Relaxed structures: R-3m Bi4Te3(10-11) on Fm-3m NaCl(100)

2 cells of Bi4Te3(10-11) on 8 of NaCl(100), with [1-210] along [01-3]; the film is strained by +0.0% and −3.1% in the plane and +1.2% along its normal. The learned potential PET-MAD placed the film on the substrate, for up to three pairs of terminations. DFT then relaxed up to 6 Å on each side of the interface, with the rest of the substrate held and the rest of the film rigid, and the same atoms of each slab alone.

The interface (48 Bi, 56 Cl, 56 Na and 36 Te atoms), relaxed in r2SCAN+rVV10:
196
Lattice="3.9255 7.8509 0 -11.7764 7.8509 0 0 0 57.6" pbc="T T F"
Cl -1.96 1.96 7.242
Cl -5.885 5.886 7.242
Cl -1.96 5.886 7.242
Cl 1.966 5.886 7.242
Cl -9.811 9.811 7.242
Cl -5.885 9.811 7.242
Cl -1.96 9.811 7.242
Cl -5.885 13.737 7.242
Na -3.922 3.924 7.348
Na 0.003 3.924 7.348
Na -11.773 7.85 7.348
Na -7.848 7.85 7.348
Na -3.922 7.85 7.348
Na 0.003 7.85 7.348
Na -7.848 11.775 7.348
Na -3.922 11.775 7.348
Na -1.952 1.968 10.056
Cl -3.923 3.925 10.087
Cl 0.002 3.925 10.087
Na -5.877 5.893 10.056
Na -1.952 5.893 10.056
Na 1.974 5.893 10.056
Cl -11.774 7.85 10.087
Cl -7.848 7.85 10.087
Cl -3.923 7.85 10.087
Cl 0.003 7.85 10.087
Na -9.803 9.819 10.056
Na -5.877 9.819 10.056
Na -1.952 9.819 10.056
Cl -7.848 11.776 10.087
Cl -3.923 11.776 10.087
Na -5.877 13.744 10.056
Na 0 0 12.854
Cl -1.963 1.963 12.854
Na -3.926 3.925 12.854
Na 0 3.925 12.854
Cl -5.888 5.888 12.854
Cl -1.963 5.888 12.854
Cl 1.963 5.888 12.854
Na -7.851 7.851 12.854
Na -3.925 7.851 12.854
Na 0 7.851 12.854
Cl -9.814 9.814 12.854
Cl -5.888 9.814 12.854
Cl -1.963 9.814 12.854
Na -7.851 11.776 12.854
Na -3.926 11.776 12.854
Cl -5.888 13.739 12.854
Cl 0 0 15.63
Na -1.963 1.963 15.63
Cl -3.926 3.925 15.63
Cl 0 3.925 15.63
Na -5.888 5.888 15.63
Na -1.963 5.888 15.63
Na 1.963 5.888 15.63
Cl -7.851 7.851 15.63
Cl -3.925 7.851 15.63
Cl 0 7.851 15.63
Na -9.814 9.814 15.63
Na -5.888 9.814 15.63
Na -1.963 9.814 15.63
Cl -7.851 11.776 15.63
Cl -3.926 11.776 15.63
Na -5.888 13.739 15.63
Na 0 0 18.406
Cl -1.963 1.963 18.406
Na -3.926 3.925 18.406
Na 0 3.925 18.406
Cl -5.888 5.888 18.406
Cl -1.963 5.888 18.406
Cl 1.963 5.888 18.406
Na -7.851 7.851 18.406
Na -3.925 7.851 18.406
Na 0 7.851 18.406
Cl -9.814 9.814 18.406
Cl -5.888 9.814 18.406
Cl -1.963 9.814 18.406
Na -7.851 11.776 18.406
Na -3.926 11.776 18.406
Cl -5.888 13.739 18.406
Cl -0.02 3.929 21.143
Na 1.96 5.891 21.126
Cl -0.008 0.012 21.151
Na -1.973 1.977 21.195
Cl -3.93 3.945 21.205
Na -5.891 5.893 21.228
Na -1.966 5.905 21.231
Cl -7.839 7.836 21.183
Cl -3.928 7.858 21.223
Cl -0.016 7.877 21.166
Na -9.805 9.81 21.154
Na -5.893 9.814 21.24
Na -1.973 9.831 21.229
Cl -7.839 11.775 21.17
Cl -3.929 11.779 21.213
Na -5.893 13.742 21.23
Na 0.013 3.948 23.846
Cl 1.938 5.911 23.812
Na -7.855 7.828 23.939
Na 0.007 7.895 23.884
Na 3.916 7.851 23.875
Cl -9.79 9.742 23.871
Na -7.893 11.773 23.923
Cl -2.001 2.051 24.035
Na -3.95 3.982 23.96
Na -3.929 7.871 23.994
Na -3.938 11.776 23.977
Cl -5.896 5.901 24.082
Cl -1.945 5.93 24.104
Cl -5.907 9.817 24.101
Cl -1.961 9.834 24.07
Cl -5.9 13.711 24.076
Te 1.093 3.708 26.814
Te 3.148 7.562 26.956
Bi -1.46 2.488 27.636
Bi 0.478 6.432 27.674
Bi -7.512 7.965 28.296
Bi -5.581 11.879 28.294
Te -2.575 5.559 28.683
Te -0.623 9.497 28.696
Bi -10.171 6.84 29.229
Bi -8.238 10.755 29.224
Bi -5.298 4.464 29.872
Bi -3.357 8.395 29.852
Te -0.389 2.098 30.399
Te 1.575 6.009 30.412
Te -6.068 7.295 30.919
Te -4.115 11.22 30.902
Bi -1.104 4.911 31.379
Bi 0.86 8.839 31.376
Bi -9.435 6.402 32.208
Bi -7.477 10.327 32.187
Te -3.957 3.906 32.601
Te -1.994 7.832 32.601
Bi -10.138 9.194 33.185
Bi -8.175 13.119 33.185
Bi -4.864 6.719 33.719
Bi -2.901 10.644 33.719
Te 0.217 4.346 34.208
Te 2.18 8.271 34.208
Te -7.46 5.565 34.881
Te -5.497 9.49 34.881
Bi -2.383 3.183 35.367
Bi -0.42 7.109 35.367
Bi -8.884 8.569 35.903
Bi -6.921 12.495 35.903
Te -3.285 6.012 36.489
Te -1.323 9.938 36.489
Bi -9.466 11.3 37.073
Bi -7.504 15.225 37.073
Bi -6.155 4.899 37.606
Bi -4.192 8.825 37.606
Te -1.074 2.526 38.096
Te 0.889 6.452 38.096
Te -6.789 7.671 38.769
Te -4.826 11.596 38.769
Bi -1.711 5.289 39.254
Bi 0.251 9.214 39.254
Bi -8.213 10.675 39.79
Bi -6.25 14.601 39.79
Te -4.577 4.192 40.376
Te -2.614 8.118 40.376
Bi -10.758 9.48 40.96
Bi -8.795 13.405 40.96
Bi -5.484 7.005 41.494
Bi -3.521 10.93 41.494
Te -0.403 4.632 41.983
Te 1.56 8.558 41.983
Te -8.08 5.851 42.656
Te -6.118 9.776 42.656
Bi -3.003 3.469 43.141
Bi -1.04 7.395 43.141
Bi -9.505 8.856 43.677
Bi -7.542 12.781 43.677
Te -3.906 6.298 44.263
Te -1.943 10.224 44.263
Bi 1.611 3.791 44.694
Bi 3.573 7.717 44.694
Bi -6.727 5.256 45.487
Bi -4.765 9.182 45.487
Te -1.72 2.892 45.921
Te 0.243 6.817 45.921
Te -7.468 8.082 46.507
Te -5.505 12.007 46.507
Bi -2.496 5.69 47.086
Bi -0.533 9.615 47.086
Bi -9.196 11.216 47.564
Bi -7.234 15.141 47.564
Te -5.211 4.604 48.108
Te -3.248 8.53 48.108
Bi -0.117 2.266 48.422
Bi 1.846 6.192 48.422
Bi -6.448 7.626 49.295
Bi -4.485 11.552 49.295
Te -8.871 6.399 50.396
Te -6.909 10.325 50.396

The strained slab of R-3m Bi4Te3(10-11) alone (48 Bi and 36 Te atoms), relaxed in r2SCAN+rVV10:
84
Lattice="3.9255 7.8509 0 -11.7764 7.8509 0 0 0 38.4" pbc="T T F"
Te 1.042 3.795 7.263
Te 3.006 7.72 7.263
Bi -1.39 2.57 8.358
Bi 0.573 6.496 8.359
Bi -7.68 7.917 9.16
Bi -5.718 11.842 9.16
Te -2.564 5.574 9.481
Te -0.601 9.5 9.481
Bi -8.386 10.73 10.05
Bi -6.423 14.655 10.05
Bi -5.262 4.49 10.641
Bi -3.299 8.415 10.641
Te -0.321 2.08 11.112
Te 1.642 6.005 11.112
Te -6.074 7.298 11.677
Te -4.111 11.223 11.677
Bi -1.045 4.904 12.121
Bi 0.918 8.829 12.121
Bi -9.421 6.391 12.944
Bi -7.458 10.316 12.944
Te -3.917 3.894 13.368
Te -1.954 7.82 13.368
Bi -10.098 9.182 13.952
Bi -8.136 13.107 13.952
Bi -4.824 6.707 14.486
Bi -2.862 10.632 14.486
Te 0.257 4.334 14.975
Te 2.219 8.259 14.975
Te -7.421 5.553 15.648
Te -5.458 9.478 15.648
Bi -2.343 3.171 16.133
Bi -0.381 7.097 16.133
Bi -8.845 8.557 16.669
Bi -6.882 12.483 16.669
Te -3.246 6 17.255
Te -1.283 9.925 17.255
Bi -9.427 11.287 17.839
Bi -7.465 15.213 17.839
Bi -6.116 4.887 18.373
Bi -4.153 8.813 18.373
Te -1.035 2.514 18.862
Te 0.928 6.44 18.862
Te -6.749 7.659 19.535
Te -4.787 11.584 19.535
Bi -1.672 5.277 20.021
Bi 0.291 9.203 20.021
Bi -8.174 10.663 20.557
Bi -6.211 14.589 20.557
Te -4.538 4.18 21.143
Te -2.575 8.106 21.143
Bi -10.719 9.468 21.727
Bi -8.756 13.393 21.727
Bi -5.445 6.993 22.26
Bi -3.482 10.918 22.26
Te -0.364 4.62 22.75
Te 1.599 8.546 22.75
Te -8.041 5.839 23.422
Te -6.078 9.764 23.422
Bi -2.964 3.457 23.908
Bi -1.001 7.383 23.908
Bi -9.465 8.844 24.444
Bi -7.503 12.769 24.444
Te -3.866 6.286 25.03
Te -1.904 10.212 25.03
Bi 1.65 3.779 25.461
Bi 3.613 7.705 25.461
Bi -6.688 5.244 26.253
Bi -4.725 9.17 26.253
Te -1.68 2.88 26.688
Te 0.282 6.805 26.688
Te -7.429 8.069 27.273
Te -5.466 11.995 27.273
Bi -2.457 5.678 27.853
Bi -0.494 9.603 27.853
Bi -9.157 11.204 28.331
Bi -7.194 15.129 28.331
Te -5.171 4.593 28.875
Te -3.209 8.518 28.875
Bi -0.078 2.254 29.188
Bi 1.885 6.18 29.188
Bi -6.409 7.614 30.062
Bi -4.446 11.54 30.062
Te -8.832 6.387 31.162
Te -6.869 10.313 31.162
